Relaxed structures: In0.75Al0.25P/In0.75Ga0.25P on AlP0.5625Sb0.4375(001)

Each layer is strained to the substrate's lattice, and an alloy is one quasirandom cell.

Bulk In0.75Ga0.25P, strained in its (001) plane (4 Ga, 12 In and 16 P atoms), relaxed in r2SCAN+rVV10:
32
Lattice="8.16 0 0 0 8.16 0 0 0 11.5474" pbc="T T T"
In 4.097 0.019 0.696
In 8.141 0.023 0.684
Ga 4.102 4.061 0.698
In 8.144 4.06 0.686
P 2.153 4.065 2.071
P 6.012 4.079 2.101
P 2.048 0.007 2.162
P 6.112 -0.001 2.192
In 2.102 2.058 3.63
In 6.061 2.061 3.637
In 2.106 6.096 3.636
In 6.067 6.097 3.642
P 0.002 2.051 5.024
P 8.156 6.11 5.054
P 4.081 2.04 5.227
P 4.099 6.119 5.256
Ga 4.094 0.02 6.54
In 8.137 0.019 6.526
Ga 4.097 4.06 6.532
In 8.139 4.063 6.522
P 2.145 0.001 7.881
P 6.018 3.984 7.939
P 2.138 4.079 7.851
P 6.006 0.1 7.968
In 2.088 2.058 9.358
Ga 6.057 2.063 9.354
In 2.099 6.102 9.356
In 6.065 6.105 9.354
P 8.053 2.043 10.676
P 4.174 2.138 10.825
P 0.003 6.122 10.766
P 4.083 6.019 10.915

A superlattice of the two layers (5 Al, 5 Ga, 38 In and 48 P atoms), relaxed in r2SCAN:
96
Lattice="8.16 0 0 0 8.16 0 0 0 34.6543" pbc="T T T"
In 0.009 8.152 0.736
In 4.072 8.153 0.723
In 0.008 4.086 0.784
Al 4.073 4.086 0.751
P 5.998 4.087 2.13
P 2.164 4.093 2.157
P 2.055 8.145 2.228
P 6.107 8.151 2.201
In 2.105 2.055 3.666
In 6.059 2.055 3.65
In 2.107 6.102 3.713
In 6.062 6.102 3.671
P 8.156 2.05 5.044
P 8.144 6.111 5.092
P 4.088 2.039 5.256
P 4.11 6.12 5.303
In 8.134 0.021 6.545
Al 4.101 4.06 6.546
In 8.134 4.06 6.546
Al 4.101 0.02 6.552
P 2.15 0.002 7.88
P 2.142 4.078 7.858
P 6.003 0.103 7.976
P 6.014 3.976 7.955
In 2.096 2.052 9.359
Al 6.066 2.053 9.356
In 2.101 6.108 9.355
In 6.065 6.108 9.351
P 8.059 2.029 10.659
P 4.187 2.137 10.82
P 0.002 6.134 10.754
P 4.085 6.025 10.917
In 4.101 0.025 12.246
In 8.139 0.027 12.228
Al 4.102 4.058 12.227
In 8.142 4.056 12.183
P 2.133 4.054 13.556
P 6.03 4.074 13.603
P 2.044 0.019 13.703
P 6.117 0.005 13.751
In 2.074 6.07 15.112
In 2.073 2.087 15.152
In 6.091 2.088 15.173
In 6.093 6.071 15.159
P 0.01 2.063 16.608
P 0.017 6.096 16.584
P 4.074 2.152 16.703
P 4.069 6.008 16.678
In 0.009 4.087 18.11
Ga 4.074 4.086 18.077
In 0.009 8.153 18.064
In 4.073 8.153 18.053
P 2.163 4.094 19.485
P 6 4.087 19.459
P 6.107 8.152 19.529
P 2.056 8.145 19.555
In 2.105 2.055 20.991
In 6.057 2.056 20.977
In 2.109 6.103 21.042
In 6.061 6.103 20.998
P 8.156 2.051 22.368
P 8.143 6.112 22.419
P 4.086 2.039 22.576
P 4.111 6.121 22.625
Ga 4.098 0.024 23.888
In 8.133 0.024 23.871
Ga 4.099 4.058 23.88
In 8.134 4.059 23.87
P 2.145 0.002 25.214
P 2.138 4.078 25.19
P 6.005 0.102 25.307
P 6.017 3.982 25.283
In 2.09 2.054 26.687
Ga 6.054 2.058 26.682
In 2.102 6.106 26.684
In 6.062 6.109 26.682
P 8.051 2.031 27.986
P 4.176 2.132 28.149
P 0.001 6.135 28.08
P 4.084 6.025 28.245
In 8.14 4.057 29.509
In 4.1 0.023 29.578
In 8.135 0.028 29.553
Ga 4.105 4.057 29.554
P 2.132 4.052 30.884
P 6.031 4.073 30.933
P 2.04 0.019 31.028
P 6.117 0.004 31.079
In 2.075 6.07 32.436
In 2.074 2.084 32.478
In 6.089 2.086 32.5
In 6.09 6.071 32.486
P 0.009 2.063 33.934
P 0.016 6.094 33.91
P 4.072 2.154 34.033
P 4.067 6.005 34.008
